Relaxed structures: Fd-3m Ti2C(111) on P63/mmc Hf2S(0001)

1 cell of Ti2C(111) on 3 of Hf2S(0001), with [1-10] along [1-100]; the film is strained by −4.3% and −4.3% in the plane and +2.0% along its normal. The learned potential PET-MAD placed the film on the substrate, for up to three pairs of terminations. DFT then relaxed up to 6 Å on each side of the interface, with the rest of the substrate held and the rest of the film rigid, and the same atoms of each slab alone.

The interface (12 C, 12 Hf, 6 S and 24 Ti atoms), relaxed in r2SCAN+rVV10:
54
Lattice="0 5.8296 0 -5.0486 -2.9148 0 0 0 38.4" pbc="T T F"
S -3.368 -0.004 6.667
S -1.685 2.911 6.667
S -0.002 5.826 6.667
Hf -5.048 -0.974 8.202
Hf -3.365 1.94 8.202
Hf -1.682 4.855 8.202
Hf -3.366 -1.944 10.612
Hf -1.683 0.971 10.612
Hf 0 3.886 10.612
S -3.366 0 12.358
S 0 0 12.368
S -1.683 2.915 12.361
Hf -3.365 -1.936 14.109
Hf -5.041 0.967 14.109
Hf -1.688 0.966 14.11
Hf -0.058 1.926 16.531
Hf -3.355 2.011 16.531
Hf -1.634 4.815 16.531
C -1.68 2.915 17.82
Ti -2.428 1.459 19.194
Ti -0.04 2.989 19.194
Ti -2.559 4.294 19.197
Ti -5.04 2.915 19.267
C -0.801 1.482 20.438
C -3.352 2.872 20.439
C -0.871 4.387 20.438
Ti -1.675 2.913 21.616
Ti -4.203 -1.503 21.683
Ti -1.632 0.017 21.685
Ti -4.234 1.482 21.683
C -5.038 2.914 22.963
Ti -0.807 1.421 24.242
Ti -3.398 2.91 24.243
Ti -0.812 4.408 24.241
Ti -3.357 -0.001 24.319
C -4.197 -1.46 25.491
C -1.673 -0.003 25.49
C -4.198 1.455 25.491
Ti -2.537 -1.424 26.739
Ti -4.998 0.001 26.739
Ti -2.532 1.418 26.738
Ti -5.039 2.913 26.662
C -3.354 -0.003 28.007
Ti -4.178 -1.43 29.275
Ti -1.708 -0.006 29.278
Ti -4.179 1.422 29.278
Ti -1.673 2.91 29.346
C -5.03 -0.009 30.536
C -2.517 1.441 30.535
C -2.521 4.372 30.534
Ti -3.358 -0.008 31.685
Ti -0.845 1.473 31.747
Ti -3.332 2.905 31.747
Ti -0.848 4.339 31.752

The strained slab of Fd-3m Ti2C(111) alone (12 C and 24 Ti atoms), relaxed in r2SCAN+rVV10:
36
Lattice="0 5.8296 0 -5.0486 -2.9148 0 0 0 26.88" pbc="T T F"
C -1.664 2.915 6.588
Ti -2.477 1.507 7.687
Ti -0.038 2.915 7.69
Ti -2.477 4.323 7.688
Ti -5.031 2.916 7.769
C -0.822 1.458 8.957
C -3.348 2.916 8.956
C -0.823 4.375 8.955
Ti -4.208 -1.49 10.208
Ti -1.625 0.002 10.206
Ti -4.209 1.492 10.206
Ti -1.665 2.916 10.172
C -5.031 2.915 11.476
Ti -3.35 0 12.839
Ti -0.8 1.422 12.763
Ti -3.391 2.912 12.764
Ti -0.805 4.409 12.762
C -4.189 -1.459 14.012
C -1.666 -0.002 14.011
C -4.191 1.457 14.012
Ti -5.032 2.914 15.183
Ti -2.53 -1.422 15.26
Ti -4.991 0.002 15.26
Ti -2.525 1.42 15.259
C -3.347 -0.002 16.528
Ti -4.171 -1.428 17.796
Ti -1.701 -0.005 17.799
Ti -4.172 1.424 17.799
Ti -1.666 2.912 17.867
C -5.023 -0.007 19.057
C -2.51 1.443 19.056
C -2.514 4.374 19.055
Ti -3.351 -0.006 20.206
Ti -0.838 1.475 20.268
Ti -3.325 2.906 20.268
Ti -0.841 4.341 20.273

The interface (12 C, 12 Hf, 6 S and 24 Ti atoms), relaxed in r2SCAN+rVV10:
54
Lattice="0 5.8296 0 -5.0486 -2.9148 0 0 0 40.32" pbc="T T F"
Hf -3.365 -1.943 7.417
Hf -1.683 0.972 7.417
Hf 0 3.887 7.417
Hf -5.046 -0.972 9.721
Hf -3.363 1.942 9.721
Hf -1.68 4.857 9.721
S -3.366 -0.002 11.488
S -1.683 2.913 11.488
S 0 5.828 11.488
Hf -3.37 1.945 13.258
Hf 0 1.936 13.257
Hf -1.678 4.856 13.257
Hf -3.341 -1.925 15.596
Hf -5.045 0.939 15.595
Hf -1.713 0.984 15.593
S -0.001 -0.001 17.116
S -3.365 -0.003 17.417
S -1.682 2.913 17.396
Ti -2.492 1.475 19.25
Ti -0.032 2.927 19.256
Ti -2.523 4.33 19.255
Ti 0 5.825 19.449
C -0.844 1.47 20.51
C -3.348 2.904 20.511
C -0.856 4.356 20.51
Ti -1.683 2.909 21.7
Ti -4.226 -1.498 21.768
Ti -1.644 -0.003 21.764
Ti -4.227 1.484 21.763
C 0 5.821 23.043
Ti -0.818 1.414 24.319
Ti -3.409 2.904 24.32
Ti -0.824 4.401 24.319
Ti -3.368 -0.007 24.396
C -4.208 -1.467 25.569
C -1.684 -0.01 25.568
C -4.209 1.449 25.569
Ti -0.002 5.821 26.74
Ti -2.548 -1.43 26.817
Ti -5.01 -0.006 26.816
Ti -2.543 1.412 26.816
C -3.366 -0.01 28.089
Ti -4.193 -1.435 29.353
Ti -1.72 -0.009 29.355
Ti -4.192 1.419 29.352
Ti -1.688 2.907 29.405
C -2.526 1.446 30.595
C -0.003 2.905 30.592
C -2.529 4.362 30.595
Ti -3.372 -0.011 31.758
Ti -0.878 1.507 31.862
Ti -3.3 2.905 31.864
Ti -0.878 4.308 31.861
C -1.68 2.906 32.974

The strained slab of Fd-3m Ti2C(111) alone (12 C and 24 Ti atoms), relaxed in r2SCAN+rVV10:
36
Lattice="0 5.8296 0 -5.0486 -2.9148 0 0 0 26.88" pbc="T T F"
Ti -2.491 1.511 6.577
Ti -5.048 2.912 6.644
Ti -0.074 2.909 6.569
Ti -2.489 4.303 6.569
C -0.843 1.456 7.815
C -3.363 2.91 7.815
C -0.844 4.365 7.811
Ti -1.683 2.911 8.999
Ti -4.227 -1.498 9.059
Ti -1.639 -0.004 9.058
Ti -4.229 1.491 9.058
C 0 5.825 10.341
Ti -0.818 1.417 11.62
Ti -3.409 2.906 11.621
Ti -0.824 4.404 11.62
Ti -3.368 -0.005 11.697
C -4.208 -1.464 12.869
C -1.684 -0.007 12.869
C -4.209 1.452 12.87
Ti -0.002 5.824 14.041
Ti -2.548 -1.427 14.118
Ti -5.01 -0.003 14.117
Ti -2.543 1.415 14.117
C -3.366 -0.007 15.39
Ti -4.193 -1.432 16.654
Ti -1.72 -0.007 16.656
Ti -4.192 1.422 16.653
Ti -1.688 2.91 16.706
C -2.526 1.449 17.896
C -0.003 2.908 17.893
C -2.529 4.365 17.896
Ti -3.372 -0.008 19.059
Ti -0.878 1.51 19.163
Ti -3.3 2.908 19.165
Ti -0.878 4.31 19.162
C -1.681 2.909 20.274

The interface (12 C, 12 Hf, 6 S and 24 Ti atoms), relaxed in r2SCAN+rVV10:
54
Lattice="0 5.8296 0 -5.0486 -2.9148 0 0 0 40.32" pbc="T T F"
S -3.368 -0.004 7.109
S -1.685 2.911 7.109
S -0.002 5.826 7.109
Hf -5.048 -0.974 8.643
Hf -3.365 1.94 8.643
Hf -1.682 4.855 8.643
Hf -3.366 -1.944 11.053
Hf -1.683 0.971 11.053
Hf 0 3.886 11.053
S -3.39 0 12.809
S -1.678 2.913 12.81
S -0.01 5.803 12.807
Hf -1.701 0.951 14.533
Hf -3.384 3.863 14.53
Hf -0.011 3.87 14.62
Hf -1.815 -0.959 16.915
Hf -0.039 1.745 16.92
Hf -3.298 1.97 16.952
Ti -4.958 0.659 19.414
Ti -4.969 -2.441 19.509
Ti -2.523 -0.904 19.634
Ti -2.397 2.007 19.633
C -3.363 0.554 20.771
C -3.341 3.452 20.783
C -0.812 4.909 20.783
Ti -4.186 1.996 21.947
Ti -4.177 -0.915 22.002
Ti -1.701 0.492 22.041
Ti -1.69 3.496 22.037
C -2.556 -0.927 23.302
Ti -3.373 0.493 24.585
Ti -3.379 3.48 24.584
Ti -0.915 4.898 24.586
Ti -0.874 1.986 24.662
C -4.239 -0.931 25.833
C -1.714 0.527 25.834
C -1.715 3.443 25.834
Ti -2.556 -0.93 27.005
Ti -0.054 0.564 27.082
Ti -2.516 1.988 27.082
Ti -0.049 3.406 27.081
C -0.872 1.984 28.354
Ti -4.275 -0.93 29.62
Ti -1.699 0.559 29.618
Ti -1.698 3.413 29.618
Ti -4.243 1.986 29.67
C -0.035 0.526 30.86
C -2.558 1.984 30.858
C -0.032 3.44 30.861
Ti -0.878 1.983 32.023
Ti -3.432 0.586 32.128
Ti -3.433 3.387 32.126
Ti -0.806 4.899 32.13
C -4.235 1.985 33.239
